Relaxed structures: P63/mmc Mg(0001) on Fm-3m Na2Se(111)

7 cells of Mg(0001) on 3 of Na2Se(111), with [5-4-10] along [1-21]; the film is strained by −0.8% and −0.8% in the plane and +0.5% along its normal. The learned potential PET-MAD placed the film on the substrate, for up to three pairs of terminations. DFT then relaxed up to 6 Å on each side of the interface, with the rest of the substrate held and the rest of the film rigid, and the same atoms of each slab alone.

The interface (Mg35Na30Se15), relaxed in r2SCAN+rVV10:
80
Lattice="0 8.2494 0 -7.1441 -4.1247 0 0 0 44.8" pbc="T T F"
Na -4.758 -2.748 7
Na -7.14 1.377 7
Na -2.377 1.377 7
Se -7.138 -1.374 7.871
Se -4.756 2.751 7.871
Se -2.375 6.876 7.871
Na -7.134 -4.118 8.893
Na -4.753 0.006 8.893
Na -2.372 4.131 8.893
Na -2.387 -1.378 10.82
Na -4.768 2.747 10.82
Na -0.005 2.747 10.82
Se -4.763 0 11.795
Se 0 0 11.795
Se -2.381 4.125 11.795
Na -4.763 -2.75 12.767
Na -2.381 1.375 12.767
Na 0 5.5 12.767
Na -4.763 0 14.711
Na 0 0 14.711
Na -2.381 4.125 14.711
Se -4.763 -2.75 15.683
Se -2.381 1.375 15.683
Se 0 5.5 15.683
Na -2.381 -1.375 16.656
Na -4.763 2.75 16.656
Na 0 2.75 16.656
Na -4.763 -2.75 18.6
Na -2.381 1.375 18.6
Na 0 5.5 18.6
Se -2.381 -1.375 19.572
Se -4.763 2.75 19.572
Se 0 2.75 19.572
Na -4.763 0 20.518
Na 0.001 0 20.516
Na -2.381 4.124 20.54
Na -2.387 -1.379 22.484
Na -4.753 2.75 22.485
Na -0.003 2.758 22.485
Se -7.143 -4.122 23.372
Se -4.763 0 23.37
Se -2.379 4.125 23.639
Na -4.892 -2.682 24.384
Na -2.374 1.223 24.385
Na -7.018 1.459 24.379
Mg -2.363 4.118 26.351
Mg -0.341 1.771 27.379
Mg -5.401 3.527 27.386
Mg -1.337 7.03 27.39
Mg -4.348 -1.793 27.512
Mg -6.46 0.565 27.509
Mg -3.376 1.213 27.515
Mg -5.753 -2.911 30.091
Mg -4.716 0.031 30.089
Mg -1.655 0.608 30.075
Mg -6.757 2.389 30.075
Mg -3.694 3.004 30.057
Mg -0.669 3.557 30.067
Mg -2.66 5.906 30.081
Mg -4.403 -1.734 32.676
Mg -6.444 0.623 32.676
Mg -3.382 1.212 32.676
Mg -0.321 1.801 32.676
Mg -5.424 3.569 32.676
Mg -2.362 4.158 32.676
Mg -1.341 7.104 32.676
Mg -5.764 -2.915 35.282
Mg -4.743 0.031 35.282
Mg -1.682 0.621 35.282
Mg -6.784 2.388 35.282
Mg -3.723 2.978 35.282
Mg -0.661 3.567 35.282
Mg -2.702 5.924 35.282
Mg -4.404 -1.736 37.908
Mg -6.445 0.621 37.908
Mg -3.384 1.211 37.908
Mg -0.322 1.8 37.908
Mg -5.425 3.568 37.908
Mg -2.363 4.157 37.908
Mg -1.342 7.103 37.908

The strained slab of P63/mmc Mg(0001) alone (Mg35), relaxed in r2SCAN+rVV10:
35
Lattice="0 8.2494 0 -7.1441 -4.1247 0 0 0 24" pbc="T T F"
Mg -4.391 -1.772 6.728
Mg -6.433 0.584 6.728
Mg -3.371 1.174 6.727
Mg -0.309 1.763 6.727
Mg -5.412 3.531 6.727
Mg -2.35 4.12 6.728
Mg -1.33 7.066 6.727
Mg -5.736 -2.927 9.401
Mg -4.715 0.019 9.402
Mg -1.653 0.608 9.401
Mg -6.756 2.376 9.401
Mg -3.694 2.965 9.401
Mg -0.633 3.554 9.401
Mg -2.674 5.911 9.402
Mg -4.387 -1.757 11.997
Mg -6.428 0.6 11.997
Mg -3.367 1.189 11.997
Mg -0.305 1.779 11.997
Mg -5.408 3.546 11.997
Mg -2.346 4.136 11.997
Mg -1.325 7.082 11.997
Mg -5.748 -2.937 14.603
Mg -4.728 0.009 14.603
Mg -1.666 0.598 14.603
Mg -6.769 2.366 14.603
Mg -3.707 2.955 14.603
Mg -0.645 3.545 14.603
Mg -2.687 5.901 14.603
Mg -4.388 -1.758 17.23
Mg -6.43 0.599 17.23
Mg -3.368 1.188 17.23
Mg -0.306 1.778 17.23
Mg -5.409 3.545 17.23
Mg -2.347 4.135 17.23
Mg -1.327 7.081 17.23
